Relaxed surfaces of Ba2Cu2ZrS5 (C2/m)

Miller indices refer to the conventional cell with roughly a = 13.7 Å, b = 4.0 Å, c = 9.2 Å, beta = 115.5°. A slab's termination, or an adsorbate's site, needn't be the most stable one. Unless it was free, the lattice is the bulk crystal's, which may come from another functional.

A (31-1) slab (8 Ba, 8 Cu, 20 S and 4 Zr atoms), relaxed in r2SCAN:
40
Lattice="8.9379 0 0 3.4718 8.3611 0 0 0 26.9064" pbc="T T F"
Cu 2.444 0.063 8.529
S 3.186 2.133 8.519
Ba 4.557 4.852 8.555
S 7.058 6.539 8.59
S 3.731 8.301 8.951
S 7.278 2.939 9.247
Ba 9.471 8.261 9.251
Zr 9.726 2.342 9.367
S 10.354 5.044 9.423
Cu 8.098 4.998 10.003
Cu 3.346 2.393 10.846
Ba 5.517 7.246 11.508
S 4.256 4.404 11.598
S 4.5 0.665 11.835
S 1.204 2.315 11.789
Zr 10.664 5.013 11.931
S 8.136 5.351 12.316
S 11.253 7.474 12.317
Ba 6.882 2.445 12.405
Cu 9.064 7.358 13.005
Cu 4.248 4.853 13.901
Ba 2.958 1.404 14.501
S 2.058 4.737 14.589
S 5.176 6.86 14.59
Zr 11.585 7.197 14.976
S 8.636 1.534 15.117
S 5.34 3.185 15.072
S 9.056 7.807 15.308
Ba 7.795 4.965 15.398
Cu 6.494 1.456 16.06
Cu 5.214 7.213 16.903
Zr 9.052 1.507 17.539
S 11.896 7.167 17.483
S 2.562 0.91 17.659
Ba 3.841 3.95 17.656
S 9.581 3.91 17.956
S 6.253 5.672 18.317
S 6.654 1.716 18.387
Cu 7.396 3.786 18.378
Ba 8.755 7.359 18.351

A (10-1) slab (6 Ba, 6 Cu, 15 S and 3 Zr atoms), relaxed in r2SCAN:
30
Lattice="3.9544 0 0 0 12.7028 0 0 0 28.9409" pbc="T T F"
Cu 0 6.322 8.278
S 1.977 7.332 8.588
S 0 4.115 8.654
S 1.977 11.524 9.861
Zr 1.977 5.097 10.027
Ba 0 1.106 10.069
Ba 0 9.203 10.272
S 1.977 3.003 11.512
S 0 6.204 11.517
Cu 0 4.015 12.181
Cu 1.977 11.572 12.174
S 1.977 9.405 13.011
S 0 12.542 13.047
Ba 1.977 6.369 14.244
S 0 4.053 14.47
Zr 0 10.404 14.47
Ba 1.977 1.737 14.697
S 0 8.266 15.894
S 1.977 11.403 15.93
Cu 0 4.09 16.76
Cu 1.977 9.237 16.766
S 0 1.901 17.424
S 1.977 5.102 17.429
Ba 0 11.606 18.669
Zr 1.977 3.009 18.914
Ba 0 6.999 18.872
S 1.977 9.285 19.08
S 0 3.991 20.287
S 1.977 0.773 20.352
Cu 0 1.784 20.663

A (111) slab (8 Ba, 8 Cu, 20 S and 4 Zr atoms), relaxed in r2SCAN:
40
Lattice="7.1195 0 0 2.761 9.6002 0 0 0 29.21" pbc="T T F"
S 6.269 3.618 8.334
S 4.207 0.608 8.432
Ba 2.123 3.985 9.234
S 7.729 6.579 9.494
Cu 8.21 8.726 9.596
Zr 5.586 1.927 9.91
Ba 5.07 8.267 9.893
Cu 6.086 5.008 10.197
S 6.814 0.09 11.071
S 4.226 5.736 11.399
S 3.686 2.349 11.473
S 7.161 3.575 11.758
Ba 8.46 6.439 12.49
Cu 5.017 0.755 12.581
S 6.287 8.618 12.722
Zr 5.039 3.894 13.072
Cu 4.845 6.933 13.356
Ba 1.455 1.202 13.47
S 2.729 4.182 14.44
S 5.615 1.832 14.54
S 3.133 7.892 14.67
S 6.019 5.542 14.77
Ba 7.293 8.522 15.74
Cu 3.904 2.791 15.853
Zr 3.709 5.829 16.138
S 2.461 1.105 16.488
Cu 3.731 8.968 16.629
Ba 7.407 3.284 16.72
S 8.706 6.149 17.452
S 5.062 7.374 17.737
S 4.523 3.987 17.811
S 6.293 0.034 18.138
Cu 2.662 4.716 19.013
Ba 3.678 1.456 19.317
Zr 3.162 7.797 19.3
Cu 0.538 0.998 19.614
S 1.019 3.145 19.716
Ba 6.625 5.739 19.976
S 4.541 9.116 20.778
S 2.479 6.105 20.876

A (51-1) slab (10 Ba, 10 Cu, 25 S and 5 Zr atoms), relaxed in r2SCAN:
50
Lattice="9.9893 0 0 3.3253 10.0051 0 0 0 26.7846" pbc="T T F"
S 8.376 7.357 7.992
Cu 9.663 5.648 8.485
Ba 11.811 8.292 8.467
S 1.883 5.452 8.629
S 4.935 7.661 8.823
Zr 6.903 5.788 9.302
Ba 2.133 2.598 9.445
S 8.574 3.934 9.417
S 5.049 4.066 9.762
Cu 3.786 5.992 9.945
Cu 8.252 8.244 10.119
S 3.754 0.217 10.245
Ba 6.854 1.636 10.747
S 10.086 0.529 10.893
S 10.337 8.58 11.036
Zr 5.248 8.649 11.103
Ba 10.445 5.523 11.633
S 7.137 6.765 11.561
S 3.491 6.933 12.075
Cu 12.324 8.94 12.166
Cu 3.372 1.076 12.347
S 2.185 3.094 12.493
Ba 5.229 4.473 12.949
S 8.576 3.33 13.146
S 5.397 1.454 13.392
Zr 10.392 1.454 13.392
S 5.543 9.583 13.639
Ba 8.891 8.439 13.836
S 11.934 9.818 14.292
Cu 7.422 1.831 14.438
Cu 1.795 3.973 14.619
S 10.629 5.979 14.71
S 6.982 6.147 15.223
Ba 3.675 7.389 15.152
S 3.783 4.332 15.749
Zr 8.872 4.263 15.682
S 10.698 2.378 15.891
Ba 3.94 1.271 16.037
S 7.04 2.69 16.54
Cu 5.867 4.669 16.665
Cu 10.334 6.92 16.84
S 9.07 8.846 17.023
Ba 8.662 0.309 17.34
S 5.545 8.979 17.367
Zr 7.216 7.125 17.483
S 9.184 5.251 17.962
S 12.236 7.46 18.156
Ba 2.308 4.62 18.318
Cu 4.456 7.265 18.299
S 5.743 5.555 18.793

A (001) slab (4 Ba, 4 Cu, 10 S and 2 Zr atoms), relaxed in r2SCAN with the first 7 atoms held:
20
Lattice="3.9544 0 0 -1.9772 6.8395 0 0 0 30.3528" pbc="T T F"
S 1.977 2.009 12.475
Ba 0 0.375 14.133
S 0 4.759 14.129
Cu 1.977 3.539 14.206
S 1.977 2.301 16.147
Zr 0 4.017 16.598
S 1.977 5.733 17.05
S 0 5.24 7.844
Zr 1.977 6.635 8.602
S 1.977 1.596 8.782
Ba 0 3.495 10.635
Cu 1.977 0.465 10.788
S 1.977 6.006 10.934
Cu 1.977 4.502 18.99
Ba 1.977 0.804 19.102
S 0 3.263 19.06
S 1.977 5.972 20.771
Cu 0 0.954 22.083
Ba 0 4.165 22.15
S 1.977 1.879 22.458

A (311) slab (10 Ba, 10 Cu, 25 S and 5 Zr atoms), relaxed in r2SCAN with the first 24 atoms held:
50
Lattice="9.0533 0 0 0.444 9.9794 0 0 0 29.4936" pbc="T T F"
Cu 2.215 2.052 12.132
S 1.059 0.057 12.278
Zr 1.281 5.047 12.278
Cu 9.4 8.041 12.424
S 7.742 4.882 12.838
Ba 4.032 8.428 12.862
S 7.183 8.496 12.955
S 1.841 3.28 14.07
Ba 4.991 3.348 14.163
S 1.281 6.894 14.187
Cu 8.677 3.734 14.601
S 7.521 1.739 14.747
Zr 7.743 6.729 14.747
Cu 6.809 9.723 14.893
Ba 0.998 0.131 15.331
S 5.151 6.564 15.306
S 4.148 0.199 15.424
S 8.303 4.962 16.539
Ba 2.4 5.03 16.632
S 7.744 8.576 16.656
Cu 6.086 5.417 17.069
S 4.93 3.421 17.216
Zr 5.152 8.411 17.216
Cu 3.774 1.426 17.362
S 3.195 1.62 8.021
S 4.392 5.118 8.516
Ba 1.76 9.481 9.202
Cu 4.173 0.578 9.736
Zr 3.389 3.313 9.713
S 4.447 8.36 9.812
Cu 3.065 6.404 9.993
Ba 6.592 6.327 10.341
S 0.752 6.813 10.408
S 0.973 3.212 10.473
S 4.493 1.88 11.486
Ba 7.627 1.576 11.812
S 3.745 5.335 11.95
S 2.688 8.122 17.543
Ba 7.415 1.902 17.682
S 1.496 1.598 18.008
S 5.016 0.267 19.02
S 5.681 6.645 19.085
Ba 8.894 7.131 19.152
Cu 3.368 7.053 19.5
S 1.986 5.098 19.682
Zr 2.6 0.165 19.781
Cu 1.816 2.9 19.757
Ba 4.673 3.977 20.291
S 2.04 8.34 20.977
S 2.794 1.858 21.473

A (100) slab (6 Ba, 6 Cu, 15 S and 3 Zr atoms), relaxed in r2SCAN:
30
Lattice="3.9544 0 0 0 9.1733 0 0 0 32.4875" pbc="T T F"
S 0 1.059 8.255
Ba 0 6.928 8.307
S 1.977 4.283 8.602
Cu 1.977 0.676 9.406
Zr 0 2.982 9.878
S 1.977 7.672 10.281
Cu 1.977 5.35 10.65
S 1.977 1.954 11.331
S 0 4.896 11.742
Ba 0 8.644 12.376
Ba 1.977 4 13.993
S 1.977 7.471 14.491
S 0 1.362 14.913
Cu 0 6.987 15.616
Zr 1.977 0.188 16.244
S 0 4.774 16.244
Cu 0 2.562 16.872
S 0 8.187 17.574
S 1.977 2.078 17.996
Ba 1.977 5.549 18.495
Ba 0 0.905 20.111
S 0 4.653 20.745
S 1.977 7.595 21.157
Cu 1.977 4.199 21.837
S 1.977 1.877 22.206
Zr 0 6.567 22.609
Cu 1.977 8.872 23.081
S 1.977 5.266 23.886
Ba 0 2.621 24.181
S 0 8.49 24.233
